Relaxed surfaces of KNaNb2O6 (P4mm)

Miller indices refer to the conventional cell with roughly a = 5.5 Å, c = 4.1 Å. A slab's termination, or an adsorbate's site, needn't be the most stable one. Unless it was free, the lattice is the bulk crystal's, which may come from another functional.

A (001) slab (3 K, 3 Na, 6 Nb and 18 O atoms), relaxed in r2SCAN with the first 10 atoms held:
30
Lattice="5.5854 0 0 0 5.5854 0 0 0 26.1499" pbc="T T F"
O 1.406 1.406 11.857
O 4.179 1.406 11.857
O 1.406 4.179 11.857
O 4.179 4.179 11.857
Nb 2.793 0 12.063
Nb 0 2.793 12.063
O 2.793 0 13.906
O 0 2.793 13.906
K 0 0 14.025
Na 2.793 2.793 14.293
O 1.395 1.395 7.718
O 4.191 1.395 7.718
O 1.395 4.191 7.718
O 4.191 4.191 7.718
Nb 2.793 0 7.996
Nb 0 2.793 7.996
O 2.793 0 9.807
O 0 2.793 9.807
K 0 0 9.9
Na 2.793 2.793 10.171
O 1.418 1.418 15.978
O 4.168 1.418 15.978
O 1.418 4.168 15.978
O 4.168 4.168 15.978
Nb 2.793 0 16.196
Nb 0 2.793 16.196
Na 2.793 2.793 17.708
O 2.793 0 18.007
O 0 2.793 18.007
K 0 0 18.294

A (100) slab (6 K, 6 Na, 12 Nb and 36 O atoms), relaxed in r2SCAN:
60
Lattice="4.0771 0 0 0 11.1708 0 0 0 32.3162" pbc="T T F"
O 1.901 2.486 6.933
O 3.924 4.45 7.521
K 3.961 0.808 7.629
Nb 2.039 4.014 7.819
Na 3.977 6.647 8.45
O 1.918 6.004 8.845
O 1.894 10.763 8.883
O 2.021 3.447 9.568
O 3.944 0.258 10.613
O 3.958 5.323 10.625
Nb 2.094 11.065 10.634
Nb 2.101 5.425 10.676
Na 0.036 2.747 10.87
O 1.966 9.613 11.837
O 1.886 1.445 11.914
O 1.944 6.88 11.871
O 1.886 4.129 12.134
Nb 2.141 8.261 13.336
Nb 2.081 2.659 13.405
O 3.931 2.681 13.437
K 4.066 5.48 13.406
O 3.966 8.256 13.395
K 4.075 11.052 13.351
O 1.933 6.862 14.729
O 1.927 9.676 14.676
O 1.862 1.278 14.784
O 1.872 4.033 14.883
Na 0.244 8.239 16.12
O 3.947 11.069 16.138
Na 0.244 2.654 16.196
Nb 2.107 5.455 16.16
O 3.947 5.483 16.178
Nb 2.107 11.041 16.156
O 1.872 9.619 17.433
O 1.862 6.863 17.532
O 1.933 1.277 17.587
O 1.927 4.091 17.64
O 3.966 2.67 18.921
Nb 2.081 8.244 18.911
O 3.931 8.266 18.879
K 4.066 11.066 18.91
Nb 2.141 2.675 18.98
K 4.075 5.466 18.966
O 1.886 9.715 20.182
O 1.944 1.294 20.445
O 1.886 7.03 20.402
O 1.966 4.028 20.479
Na 0.036 8.333 21.447
Nb 2.101 11.011 21.64
Nb 2.094 5.479 21.682
O 3.944 5.844 21.703
O 3.958 10.908 21.691
O 2.021 9.032 22.748
O 1.894 5.177 23.434
O 1.918 0.418 23.472
Na 3.977 1.062 23.866
Nb 2.039 9.599 24.497
K 3.961 6.393 24.687
O 3.924 10.035 24.795
O 1.901 8.072 25.383

A (001) slab (6 K, 6 Na, 12 Nb and 36 O atoms), relaxed in r2SCAN with the first 24 atoms held:
60
Lattice="7.8989 0 0 0 7.8989 0 0 0 27.7912" pbc="T T F"
K 0 0 11.59
K 3.949 3.949 11.59
Na 3.949 0 11.857
Na 0 3.949 11.857
O 1.989 0 13.498
O 5.91 0 13.498
O 0 1.989 13.498
O 3.949 1.961 13.498
O 1.961 3.949 13.498
O 5.938 3.949 13.498
O 0 5.91 13.498
O 3.949 5.938 13.498
Nb 1.975 1.975 13.705
Nb 5.924 1.975 13.705
Nb 1.975 5.924 13.705
Nb 5.924 5.924 13.705
O 1.975 1.975 15.547
O 5.924 1.975 15.547
O 1.975 5.924 15.547
O 5.924 5.924 15.547
K 0 0 15.667
K 3.949 3.949 15.667
Na 3.949 0 15.934
Na 0 3.949 15.934
Na 3.949 0 7.93
O 1.991 0 9.045
O 5.908 0 9.045
O 3.949 1.958 9.045
O 3.949 5.94 9.045
O 0 1.97 9.242
O 1.98 3.949 9.242
O 5.919 3.949 9.242
O 0 5.929 9.242
Nb 1.963 1.987 9.507
Nb 5.936 1.987 9.507
Nb 1.963 5.912 9.507
Nb 5.936 5.912 9.507
O 2.036 1.913 11.287
O 5.863 1.913 11.287
O 2.036 5.986 11.287
O 5.863 5.986 11.287
O 0 2.004 17.551
O 1.946 3.949 17.551
O 5.953 3.949 17.551
O 0 5.895 17.551
O 1.955 0 17.687
O 5.944 0 17.687
O 3.949 1.994 17.687
O 3.949 5.904 17.687
Nb 1.966 1.983 17.95
Nb 5.933 1.983 17.95
Nb 1.966 5.916 17.95
Nb 5.933 5.916 17.95
Na 0 3.949 19.553
O 1.791 2.158 19.713
O 6.108 2.158 19.713
O 1.791 5.741 19.713
O 6.108 5.741 19.713
K 0 0 20.083
K 3.949 3.949 20.083

A (210) slab (10 K, 10 Na, 20 Nb and 60 O atoms), relaxed in r2SCAN with the first 36 atoms held:
100
Lattice="8.1542 0 0 0 12.4893 0 0 0 28.067" pbc="T T F"
Na 0.244 1.249 12.156
Na 4.321 1.249 12.156
Nb 2.091 7.494 12.156
O 3.934 7.494 12.156
Nb 6.169 7.494 12.156
O 8.011 7.494 12.156
O 1.885 3.109 12.776
O 5.962 3.109 12.776
O 1.885 9.363 12.793
O 5.962 9.363 12.793
K 4.053 4.996 13.405
K 8.13 4.996 13.405
Nb 2.091 11.24 13.405
O 3.934 11.24 13.405
Nb 6.169 11.24 13.405
O 8.011 11.24 13.405
O 1.885 0.629 14.016
O 5.962 0.629 14.016
O 1.885 6.882 14.034
O 5.962 6.882 14.034
Nb 2.091 2.498 14.654
O 3.934 2.498 14.654
Nb 6.169 2.498 14.654
O 8.011 2.498 14.654
Na 0.244 8.743 14.654
Na 4.321 8.743 14.654
O 1.885 4.367 15.291
O 5.962 4.367 15.291
O 1.885 10.603 15.274
O 5.962 10.603 15.274
K 4.053 0 15.902
K 8.13 0 15.902
Nb 2.091 6.245 15.902
O 3.934 6.245 15.902
Nb 6.169 6.245 15.902
O 8.011 6.245 15.902
O 5.279 7.958 7.435
O 2.666 7.856 7.462
O 1.955 0.854 7.849
O 8.022 8.763 7.968
K 0.089 2.711 8.245
K 3.974 2.656 8.188
Na 4.051 6.161 8.511
Nb 1.699 8.864 8.501
Nb 6.205 8.981 8.484
O 5.736 10.82 8.616
O 2.216 10.619 8.841
O 2.019 4.439 9.1
O 5.823 4.506 9.057
Nb 2.113 0.138 9.463
O 7.953 12.35 9.472
Nb 6.126 0.007 9.721
O 4.005 0.19 9.654
O 6.095 1.874 9.864
Na 0.198 5.986 9.914
O 1.778 8.074 10.202
O 6.046 8.275 10.211
O 1.749 1.865 10.329
Nb 6.098 3.853 10.74
Nb 2.121 3.743 10.809
O 7.967 3.81 10.801
O 3.975 3.532 10.917
K 3.96 10.087 10.934
K 0.024 10.089 11.031
O 5.996 5.699 11.499
O 1.884 11.829 11.537
O 6.015 11.886 11.457
O 1.895 5.654 11.562
O 6.037 1.984 16.55
O 1.81 2.004 16.619
O 1.877 8.018 16.621
O 5.97 8.049 16.564
Na 4.266 3.55 16.817
Na 8.033 3.648 16.856
O 3.949 9.894 17.154
Nb 6.184 9.957 17.237
O 8.064 10.043 17.162
Nb 2.086 9.901 17.27
O 5.923 11.889 17.632
O 1.854 5.384 17.817
O 5.93 5.516 17.802
O 2.157 11.921 18.002
Nb 2.062 1.291 18.311
O 3.886 1.565 18.44
O 8.137 0.866 18.552
Nb 6.252 1.094 18.589
K 4.09 7.684 18.82
O 1.883 9.458 19.026
O 6.034 9.523 19.016
K 8.123 7.549 19.102
O 6.543 3.036 19.214
Na 8.094 11.068 19.397
Na 4.321 11.192 19.379
O 1.594 2.799 19.538
Nb 2.103 4.621 19.524
Nb 5.826 4.721 19.497
O 3.957 4.805 19.903
O 5.809 0.337 20.12
O 1.283 5.658 20.638
O 6.675 5.792 20.567

A (221) slab (12 K, 12 Na, 24 Nb and 72 O atoms), relaxed in r2SCAN with the first 48 atoms held:
120
Lattice="9.8837 0 0 3.5709 14.4818 0 0 0 26.2756" pbc="T T F"
O 9.973 2.193 11.334
O 8.394 5.813 11.334
O 6.816 9.434 11.334
O 5.238 13.054 11.334
K 3.551 5.856 11.387
K 10.279 13.097 11.387
Na 5.35 2.332 11.503
Na 12.077 9.573 11.503
O 2.557 1.115 12.206
O 7.488 1.125 12.219
O 5.921 4.72 12.219
O 10.851 4.73 12.231
O 4.331 8.366 12.219
O 9.284 8.356 12.206
O 7.695 11.971 12.231
O 12.648 11.961 12.219
Nb 1.933 2.997 12.309
Nb 10.238 6.617 12.309
Nb 8.66 10.238 12.309
Nb 7.082 13.858 12.309
O 5.031 0.039 13.112
O 3.453 3.659 13.112
O 1.874 7.28 13.112
O 10.18 10.9 13.112
K 0.188 0.082 13.164
K 6.915 7.323 13.164
Na 8.714 3.798 13.281
Na 5.557 11.039 13.281
O 0.968 2.591 13.996
O 5.921 2.581 13.983
O 4.331 6.197 14.009
O 9.284 6.186 13.996
O 2.764 9.822 13.983
O 7.695 9.832 13.996
O 6.128 13.427 13.996
O 11.059 13.437 14.009
Nb 6.875 0.843 14.086
Nb 5.296 4.463 14.086
Nb 3.718 8.083 14.086
Nb 12.024 11.704 14.086
K 3.551 1.548 14.941
O 8.394 1.505 14.889
O 6.816 5.125 14.889
O 5.238 8.746 14.889
K 10.279 8.789 14.941
O 3.66 12.366 14.889
Na 2.194 5.265 15.058
Na 8.921 12.506 15.058
O 7.017 14.162 7.456
O 2.457 3.04 7.575
K 6.874 2.81 7.67
O 1.868 6.295 7.684
K 6.195 11.481 7.878
O 6.471 0.154 8.001
O 10.646 9.182 8.025
Na 1.485 0.765 8.059
Na 5.413 6.71 8.147
Na 12.096 13.89 8.12
O 8.887 12.092 8.23
Nb 8.378 14.211 8.608
O 9.121 1.695 8.663
O 7.595 5.491 8.685
O 6.132 8.916 8.7
O 4.253 12.997 8.676
Nb 11.67 7.657 8.776
Nb 10.153 10.882 8.818
Nb 3.612 3.267 8.91
K 10.156 4.358 8.878
O 4.889 4.618 8.921
O 4.61 1.717 9.129
O 11.649 11.754 9.274
O 3.479 8.027 9.375
Na 8.251 7.937 9.914
O 7.31 3.152 10.316
O 10.79 7.035 10.329
Nb 5.353 8.887 10.34
O 4.307 10.552 10.304
Nb 8.569 1.573 10.419
Nb 6.952 5.185 10.354
O 9.485 10.316 10.427
Nb 3.813 12.49 10.372
O 2.557 3.464 10.466
O 5.921 6.859 10.452
O 7.913 13.922 10.462
O 12.466 14.128 10.485
O 7.823 7.704 15.742
O 9.311 4.122 15.763
O 6.083 11.211 15.831
O 5.958 0.294 15.877
O 1.181 0.583 15.851
Nb 10.133 2.22 15.911
O 4.428 4.007 15.918
Nb 8.434 5.835 15.918
Nb 6.82 9.37 15.94
O 10.956 11.349 15.946
O 2.789 7.728 16.021
Nb 5.534 13.091 16.017
O 8.562 10.173 16.788
O 7.208 13.594 16.781
O 1.826 3.32 16.867
O 10.159 6.614 16.909
K 6.998 2.946 17.088
K 3.874 10.403 17.157
O 4.448 12.886 17.444
O 9.36 2.043 17.543
Nb 3.608 3.359 17.466
O 7.62 5.49 17.511
Nb 11.559 7.645 17.543
O 6.003 8.867 17.458
Nb 10.032 10.931 17.461
Nb 8.941 14.471 17.594
O 4.321 1.632 17.865
Na 5.608 6.585 17.916
Na 12.65 14.355 17.93
O 11.108 9.48 18.164
O 9.469 12.535 18.187
O 6.799 0.52 18.5
K 9.998 4.46 18.642
O 4.008 4.499 18.729
O 2.427 6.784 18.844
